Relaxed structures: Pnma PbBr2(101) on P-3m1 Pd3P2S8(0001)

3 cells of PbBr2(101) on 4 of Pd3P2S8(0001), with [10-1] along [1-100]; the film is strained by −3.3% and −4.8% in the plane and +6.2% along its normal. The learned potential PET-MAD placed the film on the substrate, for up to three pairs of terminations. DFT then relaxed up to 6 Å on each side of the interface, with the rest of the substrate held and the rest of the film rigid, and the same atoms of each slab alone.

The interface (72 Br, 24 P, 36 Pb, 36 Pd and 96 S atoms), relaxed in r2SCAN+rVV10:
264
Lattice="0 11.8874 0 -13.7264 0 0 0 0 57.6" pbc="T T F"
S -10.298 1.979 7.053
S -3.435 1.979 7.053
S -6.867 7.923 7.053
S -0.004 7.923 7.053
P -10.294 1.985 8.95
P -3.431 1.985 8.95
P -6.863 7.929 8.95
P 0 7.929 8.95
S -11.884 1.07 10.018
S -8.709 1.069 10.02
S -5.021 1.07 10.018
S -1.845 1.069 10.02
S -10.293 3.817 10.018
S -3.429 3.817 10.018
S -12.14 7.013 10.02
S -8.452 7.013 10.018
S -5.277 7.013 10.02
S -1.589 7.013 10.018
S -13.724 9.76 10.018
S -6.861 9.76 10.018
Pd -10.298 0 11.373
Pd -3.435 0 11.373
Pd -12.015 2.977 11.372
Pd -8.578 2.975 11.376
Pd -5.152 2.977 11.372
Pd -1.714 2.975 11.376
Pd -6.866 5.944 11.373
Pd -0.003 5.944 11.373
Pd -12.009 8.919 11.376
Pd -8.584 8.921 11.372
Pd -5.146 8.919 11.376
Pd -1.72 8.921 11.372
S -6.862 2.13 12.725
S 0.001 2.13 12.725
S -12.142 4.881 12.725
S -8.451 4.881 12.729
S -5.279 4.881 12.725
S -1.588 4.881 12.729
S -10.294 8.074 12.725
S -3.431 8.074 12.725
S -11.883 10.824 12.729
S -8.71 10.825 12.725
S -5.019 10.824 12.729
S -1.847 10.825 12.725
P -6.863 3.962 13.788
P 0 3.962 13.788
P -10.295 9.906 13.788
P -3.432 9.906 13.788
S -10.295 1.981 14.312
S -3.432 1.981 14.312
S -6.863 7.925 14.312
S 0 7.925 14.312
S -6.863 3.962 15.694
S 0 3.962 15.694
S -10.295 9.906 15.694
S -3.432 9.906 15.694
P -10.295 1.981 16.218
P -3.432 1.981 16.218
P -6.863 7.925 16.218
P 0 7.925 16.218
S -11.881 1.065 17.271
S -8.709 1.065 17.271
S -5.018 1.065 17.271
S -1.845 1.065 17.271
S -10.295 3.813 17.271
S -3.432 3.813 17.271
S -12.14 7.009 17.271
S -8.449 7.009 17.271
S -5.277 7.009 17.271
S -1.586 7.009 17.271
S -6.863 9.756 17.271
S 0 9.756 17.271
Pd -10.295 0 18.633
Pd -3.432 0 18.633
Pd -12.011 2.972 18.633
Pd -8.579 2.972 18.633
Pd -5.147 2.972 18.633
Pd -1.716 2.972 18.633
Pd -6.863 5.944 18.633
Pd 0 5.944 18.633
Pd -12.011 8.915 18.633
Pd -8.579 8.915 18.633
Pd -5.147 8.915 18.633
Pd -1.716 8.915 18.633
S -6.863 2.131 19.995
S 0 2.131 19.995
S -12.14 4.878 19.995
S -8.449 4.878 19.995
S -5.277 4.878 19.995
S -1.586 4.878 19.995
S -10.295 8.075 19.995
S -3.432 8.075 19.995
S -11.881 10.822 19.995
S -8.709 10.822 19.995
S -5.018 10.822 19.995
S -1.845 10.822 19.995
P -6.863 3.962 21.049
P 0 3.962 21.049
P -10.295 9.906 21.049
P -3.432 9.906 21.049
S -10.295 1.981 21.572
S -3.432 1.981 21.572
S -6.863 7.925 21.572
S 0 7.925 21.572
S -6.863 3.962 22.954
S 0 3.962 22.954
S -10.295 9.906 22.954
S -3.432 9.906 22.954
P -10.295 1.981 23.478
P -3.432 1.981 23.478
P -6.863 7.925 23.478
P 0 7.925 23.478
S -11.891 1.079 24.54
S -8.699 1.072 24.518
S -5.028 1.073 24.519
S -1.835 1.08 24.545
S -10.3 3.814 24.547
S -12.136 7.013 24.539
S -8.44 6.982 24.538
S -5.287 6.98 24.534
S -1.591 7.013 24.537
S -6.866 9.763 24.493
S -3.426 3.813 24.553
S 0.001 9.756 24.553
Pd -10.286 0.001 25.873
Pd -3.442 0 25.875
Pd -12.013 2.981 25.909
Pd -8.58 2.965 25.896
Pd -5.147 2.965 25.9
Pd -1.712 2.982 25.916
Pd -6.863 5.923 25.911
Pd -0.001 5.956 25.892
Pd -11.993 8.92 25.905
Pd -8.571 8.913 25.861
Pd -5.157 8.912 25.857
Pd -1.734 8.919 25.903
S -6.865 2.104 27.246
S -12.129 4.902 27.25
S -3.462 8.082 27.241
S -8.671 10.833 27.177
S -5.059 10.829 27.174
S -13.723 2.155 27.308
S -8.452 4.859 27.285
S -5.278 4.857 27.292
S -1.591 4.901 27.264
S -10.266 8.088 27.251
S -11.838 10.82 27.268
S -1.892 10.816 27.271
P -6.869 3.922 28.323
P -13.718 4.017 28.316
P -10.208 9.929 28.318
P -3.526 9.92 28.314
S -6.891 3.898 30.233
S -13.684 4.16 30.219
S -10.066 9.98 30.194
S -3.676 9.958 30.188
Br -2.449 6.96 31.518
Br -11.605 7.067 31.534
Br -7.039 7.37 31.551
Br -7.034 0.385 32.096
Br -11.627 0.481 32.155
Br -2.44 0.493 32.204
Pb -9.286 2.197 32.558
Pb -4.791 2.206 32.576
Pb -0.166 2.219 32.71
Pb -9.306 6.907 33.394
Pb -4.763 6.898 33.384
Pb -0.165 6.851 33.394
Br -0.179 9.734 33.368
Br -4.718 9.772 33.449
Br -9.342 9.78 33.478
Br -11.561 4.046 33.714
Br -2.502 4.031 33.736
Br -7.038 4.069 33.701
Br -9.294 1.3 35.264
Br -4.787 1.297 35.283
Br -0.16 1.271 35.421
Pb -11.636 10.416 35.379
Pb -7.029 10.434 35.411
Pb -2.439 10.415 35.368
Br -11.615 7.558 35.518
Br -7.028 7.569 35.524
Br -2.457 7.557 35.507
Br -4.757 5.049 36.401
Br -0.17 5.024 36.391
Br -9.311 5.054 36.4
Pb -11.598 3.222 36.648
Pb -7.034 3.23 36.668
Pb -2.469 3.219 36.653
Br -9.322 9.796 37.308
Br -4.747 9.796 37.308
Br -0.171 9.796 37.308
Br -11.609 0.49 38.21
Br -7.034 0.49 38.21
Br -2.458 0.49 38.21
Pb -9.319 7.121 38.917
Pb -4.744 7.121 38.917
Pb -0.169 7.121 38.917
Br -11.607 5.242 39.139
Br -7.032 5.242 39.139
Br -2.457 5.242 39.139
Br -9.321 2.725 39.958
Br -4.746 2.725 39.958
Br -0.17 2.725 39.958
Br -11.607 8.908 40.149
Br -7.032 8.908 40.149
Br -2.457 8.908 40.149
Pb -9.32 11.683 40.098
Pb -4.745 11.683 40.098
Pb -0.169 11.683 40.098
Pb -11.608 3.502 41.943
Pb -7.033 3.502 41.943
Pb -2.457 3.502 41.943
Br -9.322 6.272 41.883
Br -4.747 6.272 41.883
Br -0.171 6.272 41.883
Br -11.609 0.574 42.082
Br -7.034 0.574 42.082
Br -2.458 0.574 42.082
Br -9.323 9.938 42.898
Br -4.747 9.938 42.898
Br -0.172 9.938 42.898
Pb -11.611 8.058 43.12
Pb -7.035 8.058 43.12
Pb -2.46 8.058 43.12
Br -9.322 2.804 43.832
Br -4.747 2.804 43.832
Br -0.171 2.804 43.832
Br -11.609 5.385 44.734
Br -7.034 5.385 44.734
Br -2.458 5.385 44.734
Pb -9.323 0.064 45.409
Pb -4.748 0.064 45.409
Pb -0.172 0.064 45.409
Br -11.608 10.136 45.644
Br -7.033 10.136 45.644
Br -2.458 10.136 45.644
Br -9.321 7.631 46.544
Br -4.746 7.631 46.544
Br -0.171 7.631 46.544
Pb -9.325 4.793 46.688
Pb -4.749 4.793 46.688
Pb -0.174 4.793 46.688
Br -11.605 2.004 46.762
Br -7.03 2.004 46.762
Br -2.454 2.004 46.762
Br -9.322 11.163 48.362
Br -4.746 11.163 48.362
Br -0.171 11.163 48.362
Br -11.61 5.423 48.651
Br -7.034 5.423 48.651
Br -2.459 5.423 48.651
Pb -11.607 8.291 48.699
Pb -7.032 8.291 48.699
Pb -2.457 8.291 48.699
Pb -11.612 1.125 49.462
Pb -7.036 1.125 49.462
Pb -2.461 1.125 49.462
Br -9.322 2.871 49.972
Br -4.746 2.871 49.972
Br -0.171 2.871 49.972
Br -9.322 8.045 50.534
Br -4.746 8.045 50.534
Br -0.171 8.045 50.534

The strained slab of Pnma PbBr2(101) alone (72 Br and 36 Pb atoms), relaxed in r2SCAN+rVV10:
108
Lattice="0 11.8874 0 -13.7264 0 0 0 0 33.6" pbc="T T F"
Br -11.612 7.118 7.286
Br -7.036 7.118 7.286
Br -2.461 7.118 7.286
Br -11.611 0.41 7.844
Br -7.036 0.41 7.844
Br -2.46 0.41 7.844
Pb -9.328 2.159 8.357
Pb -4.753 2.159 8.357
Pb -0.177 2.159 8.357
Pb -9.325 6.875 9.124
Pb -4.749 6.875 9.124
Pb -0.174 6.875 9.124
Br -9.323 9.741 9.17
Br -4.747 9.741 9.17
Br -0.172 9.741 9.17
Br -11.608 4.004 9.456
Br -7.032 4.004 9.456
Br -2.457 4.004 9.456
Br -9.32 1.273 11.053
Br -4.744 1.273 11.053
Br -0.169 1.273 11.053
Pb -11.613 10.378 11.134
Pb -7.038 10.378 11.134
Pb -2.462 10.378 11.134
Br -11.611 7.543 11.278
Br -7.036 7.543 11.278
Br -2.46 7.543 11.278
Br -9.323 5.029 12.175
Br -4.748 5.029 12.175
Br -0.172 5.029 12.175
Pb -11.613 3.215 12.404
Pb -7.037 3.215 12.404
Pb -2.462 3.215 12.404
Br -9.324 9.785 13.089
Br -4.749 9.785 13.089
Br -0.173 9.785 13.089
Br -11.611 0.479 13.991
Br -7.036 0.479 13.991
Br -2.46 0.479 13.991
Pb -9.322 7.109 14.697
Pb -4.746 7.109 14.697
Pb -0.171 7.109 14.697
Br -11.61 5.23 14.919
Br -7.034 5.23 14.919
Br -2.459 5.23 14.919
Br -9.324 2.713 15.739
Br -4.748 2.713 15.739
Br -0.173 2.713 15.739
Br -11.61 8.896 15.929
Br -7.034 8.896 15.929
Br -2.459 8.896 15.929
Pb -9.323 11.671 15.878
Pb -4.747 11.671 15.878
Pb -0.172 11.671 15.878
Pb -11.611 3.491 17.724
Pb -7.035 3.491 17.724
Pb -2.46 3.491 17.724
Br -9.325 6.261 17.664
Br -4.749 6.261 17.664
Br -0.174 6.261 17.664
Br -11.611 0.562 17.862
Br -7.036 0.562 17.862
Br -2.461 0.562 17.862
Br -9.325 9.927 18.679
Br -4.75 9.927 18.679
Br -0.174 9.927 18.679
Pb -11.613 8.046 18.901
Pb -7.037 8.046 18.901
Pb -2.462 8.046 18.901
Br -9.324 2.792 19.612
Br -4.749 2.792 19.612
Br -0.173 2.792 19.612
Br -11.611 5.374 20.515
Br -7.036 5.374 20.515
Br -2.46 5.374 20.515
Pb -9.325 0.053 21.19
Pb -4.75 0.053 21.19
Pb -0.174 0.053 21.19
Br -11.611 10.125 21.425
Br -7.035 10.125 21.425
Br -2.46 10.125 21.425
Br -9.324 7.619 22.324
Br -4.748 7.619 22.324
Br -0.173 7.619 22.324
Br -11.607 1.992 22.543
Br -7.032 1.992 22.543
Br -2.457 1.992 22.543
Pb -9.327 4.782 22.468
Pb -4.752 4.782 22.468
Pb -0.176 4.782 22.468
Br -9.324 11.151 24.142
Br -4.749 11.151 24.142
Br -0.173 11.151 24.142
Br -11.612 5.411 24.431
Br -7.037 5.411 24.431
Br -2.461 5.411 24.431
Pb -11.61 8.279 24.479
Pb -7.034 8.279 24.479
Pb -2.459 8.279 24.479
Pb -11.614 1.114 25.243
Pb -7.039 1.114 25.243
Pb -2.463 1.114 25.243
Br -9.324 2.859 25.753
Br -4.748 2.859 25.753
Br -0.173 2.859 25.753
Br -9.324 8.034 26.314
Br -4.749 8.034 26.314
Br -0.173 8.034 26.314
